Relaxed surfaces of NiLi2Si (F-43m)

Miller indices refer to the conventional cell with roughly a = 5.7 Å. A slab's termination, or an adsorbate's site, needn't be the most stable one. Unless it was free, the lattice is the bulk crystal's, which may come from another functional.

A (111) slab (10 Li, 5 Ni and 5 Si atoms), relaxed in r2SCAN with the first 8 atoms held:
20
Lattice="4.0077 0 0 -2.0038 3.4708 0 0 0 29.6032" pbc="T T F"
Si 2.004 1.157 11.938
Li 0 0 12.756
Li 0 2.314 13.575
Ni 2.004 1.157 14.393
Si 0 0 15.211
Li 0 2.314 16.029
Li 2.004 1.157 16.847
Ni 0 0 17.665
Li 2.004 1.157 6.872
Ni 0 0 8.107
Si 0 2.314 8.453
Li 2.004 1.157 9.437
Li 0 0 10.397
Ni 0 2.314 11.121
Si 0 2.314 18.507
Li 2.004 1.157 19.197
Li 0 0 20.133
Ni 0 2.314 21.106
Si 2.004 1.157 21.572
Li 0 0 22.746

A (331) slab (16 Li, 8 Ni and 8 Si atoms), relaxed in r2SCAN with the first 12 atoms held:
32
Lattice="4.0077 0 0 2.0038 8.7345 0 0 0 24.1371" pbc="T T F"
Si 2.004 5.057 10.281
Li 4.008 3.678 10.606
Li 2.004 2.299 10.931
Ni 4.008 0.919 11.256
Si 4.008 8.275 11.581
Li 2.004 6.896 11.906
Li 4.008 5.517 12.231
Ni 2.004 4.137 12.556
Si 4.008 2.758 12.881
Li 2.004 1.379 13.206
Li 0 0 13.531
Ni 4.008 7.355 13.856
Li 2.004 1.481 6.917
Ni 2.004 8.631 7.645
Li 2.004 6.008 7.842
Si 4.008 7.518 7.787
Li 4.009 4.437 8.085
Si 4.008 1.935 8.777
Ni 2.004 3.199 8.897
Li 2.004 0.585 9.343
Li 2.004 7.78 9.734
Ni 4.008 6.375 9.885
Si 2.004 6.054 14.257
Li 4.008 4.654 14.38
Li 2.005 3.093 14.749
Si 2.004 0.46 15.332
Ni 4.009 1.762 15.291
Li 2.004 7.955 16.096
Ni 2.005 4.794 16.221
Li 4.009 6.326 16.265
Si 4.008 3.74 16.574
Li 2.005 2.189 17.256
